Relaxed structures from a DFT study of HN(CH3)2 adsorbed on N/Ti-terminated TiN(100)

They can include metastable forms and reference structures, such as a clean host or a free molecule. Learned potentials proposed many of the starting structures, and made any amorphous part.

A slab (C2H7N49Ti48), relaxed in rev-vdW-DF2 with the first 48 atoms held:
106
Lattice="10.7848 0 0 -4.148 9.9552 0 0 0 22.5" pbc="T T F"
N 0.01 0 6
Ti 2.084 0.415 6
N 4.158 0.83 6
Ti 6.232 1.244 6
N 8.306 1.659 6
Ti -0.405 2.074 6
N 1.669 2.489 6
Ti 3.743 2.904 6
N 5.817 3.318 6
Ti 7.891 3.733 6
N -0.82 4.148 6
Ti 1.254 4.563 6
N 3.328 4.978 6
Ti 5.402 5.392 6
N 7.476 5.807 6
Ti -1.234 6.222 6
N 0.84 6.637 6
Ti 2.914 7.052 6
N 4.988 7.466 6
Ti 7.062 7.881 6
N -1.649 8.296 6
Ti 0.425 8.711 6
N 2.499 9.126 6
Ti 4.573 9.54 6
Ti 0.01 0 8.115
N 2.084 0.415 8.115
Ti 4.158 0.83 8.115
N 6.232 1.244 8.115
Ti 8.306 1.659 8.115
N -0.405 2.074 8.115
Ti 1.669 2.489 8.115
N 3.743 2.904 8.115
Ti 5.817 3.318 8.115
N 7.891 3.733 8.115
Ti -0.82 4.148 8.115
N 1.254 4.563 8.115
Ti 3.328 4.978 8.115
N 5.402 5.392 8.115
Ti 7.476 5.807 8.115
N -1.234 6.222 8.115
Ti 0.84 6.637 8.115
N 2.914 7.052 8.115
Ti 4.988 7.466 8.115
N 7.062 7.881 8.115
Ti -1.649 8.296 8.115
N 0.425 8.711 8.115
Ti 2.499 9.126 8.115
N 4.573 9.54 8.115
N 0.01 0.004 10.243
Ti 2.087 0.421 10.218
N 4.158 0.83 10.24
Ti 6.229 1.242 10.221
N 8.306 1.66 10.239
Ti -0.406 2.097 10.232
N 1.668 2.49 10.242
Ti 3.739 2.9 10.219
N 5.821 3.32 10.243
Ti 7.912 3.741 10.232
N -0.82 4.148 10.245
Ti 1.233 4.554 10.234
N 3.325 4.976 10.245
Ti 5.406 5.397 10.219
N 7.477 5.806 10.242
Ti -1.234 6.2 10.23
N 0.84 6.636 10.241
Ti 2.918 7.054 10.22
N 4.988 7.466 10.241
Ti 7.059 7.876 10.218
N -1.649 8.293 10.242
Ti 0.427 8.715 10.22
N 2.499 9.126 10.241
Ti 4.572 9.536 10.221
Ti 4.16 0.828 12.236
Ti 8.302 1.655 12.229
Ti 1.68 2.483 12.232
Ti 5.814 3.317 12.231
Ti 3.333 4.979 12.235
Ti 7.469 5.813 12.233
Ti 0.843 6.641 12.229
Ti 4.987 7.467 12.237
Ti -1.649 8.3 12.23
Ti 2.499 9.125 12.235
Ti -4.136 9.951 12.232
Ti -0.83 4.152 12.333
N 2.086 0.413 12.388
N 6.233 1.245 12.391
N -0.401 2.063 12.385
N 3.745 2.903 12.388
N 7.879 3.731 12.388
N 1.265 4.566 12.398
N 5.4 5.393 12.39
N -1.237 6.234 12.376
N 2.914 7.052 12.389
N 7.062 7.883 12.39
N 0.425 8.709 12.391
N 4.573 9.541 12.391
H 0.257 3.776 14.738
N -0.722 4.08 14.682
H 9.429 2.079 14.859
H -0.116 6.084 14.981
H 8.161 3.309 15.147
H -1.844 5.776 15.238
C 9.217 3.055 15.317
C -0.837 5.364 15.391
H 9.398 2.987 16.405
H -0.659 5.25 16.476

A slab (C2H7N49Ti48), relaxed in rev-vdW-DF2 with the first 48 atoms held:
106
Lattice="10.7848 0 0 -4.148 9.9552 0 0 0 22.5" pbc="T T F"
N 0.01 0 6
Ti 2.084 0.415 6
N 4.158 0.83 6
Ti 6.232 1.244 6
N 8.306 1.659 6
Ti -0.405 2.074 6
N 1.669 2.489 6
Ti 3.743 2.904 6
N 5.817 3.318 6
Ti 7.891 3.733 6
N -0.82 4.148 6
Ti 1.254 4.563 6
N 3.328 4.978 6
Ti 5.402 5.392 6
N 7.476 5.807 6
Ti -1.234 6.222 6
N 0.84 6.637 6
Ti 2.914 7.052 6
N 4.988 7.466 6
Ti 7.062 7.881 6
N -1.649 8.296 6
Ti 0.425 8.711 6
N 2.499 9.126 6
Ti 4.573 9.54 6
Ti 0.01 0 8.115
N 2.084 0.415 8.115
Ti 4.158 0.83 8.115
N 6.232 1.244 8.115
Ti 8.306 1.659 8.115
N -0.405 2.074 8.115
Ti 1.669 2.489 8.115
N 3.743 2.904 8.115
Ti 5.817 3.318 8.115
N 7.891 3.733 8.115
Ti -0.82 4.148 8.115
N 1.254 4.563 8.115
Ti 3.328 4.978 8.115
N 5.402 5.392 8.115
Ti 7.476 5.807 8.115
N -1.234 6.222 8.115
Ti 0.84 6.637 8.115
N 2.914 7.052 8.115
Ti 4.988 7.466 8.115
N 7.062 7.881 8.115
Ti -1.649 8.296 8.115
N 0.425 8.711 8.115
Ti 2.499 9.126 8.115
N 4.573 9.54 8.115
N 0.01 0 10.241
Ti 2.08 0.412 10.221
N 4.158 0.83 10.239
Ti 6.231 1.267 10.232
N 8.305 1.66 10.242
Ti -0.409 2.069 10.218
N 1.673 2.491 10.244
Ti 3.764 2.911 10.232
N 5.817 3.318 10.245
Ti 7.87 3.725 10.23
N -0.823 4.146 10.242
Ti 1.258 4.567 10.218
N 3.329 4.977 10.242
Ti 5.403 5.37 10.233
N 7.476 5.807 10.241
Ti -1.231 6.225 10.22
N 0.84 6.637 10.24
Ti 2.911 7.047 10.219
N 4.987 7.462 10.245
Ti 7.062 7.886 10.221
N -1.65 8.296 10.241
Ti 0.423 8.707 10.221
N 2.499 9.13 10.242
Ti 4.576 9.545 10.219
Ti 0.011 0 12.237
Ti 4.156 0.825 12.229
Ti 8.313 1.655 12.233
Ti 1.665 2.488 12.233
Ti -0.817 4.15 12.23
Ti 3.317 4.985 12.231
Ti 7.479 5.811 12.229
Ti 0.837 6.638 12.236
Ti 4.987 7.471 12.235
Ti -1.65 8.296 12.235
Ti 2.499 9.122 12.231
Ti 5.824 3.312 12.332
N 2.084 0.415 12.391
N 6.235 1.233 12.386
N -0.403 2.075 12.39
N 3.732 2.903 12.387
N 7.903 3.735 12.379
N 1.252 4.564 12.388
N 5.4 5.404 12.395
N -1.236 6.222 12.391
N 2.912 7.053 12.388
N 7.062 7.881 12.389
N 0.425 8.712 12.39
N 4.574 9.538 12.39
N 5.696 3.398 14.677
H 4.956 4.109 14.72
H 4.241 1.888 14.876
H 7.136 4.916 14.968
H 5.925 1.363 15.167
H 7.728 3.26 15.225
C 5.202 2.174 15.328
C 6.873 3.932 15.381
H 5.054 2.316 16.415
H 6.689 4.036 16.466
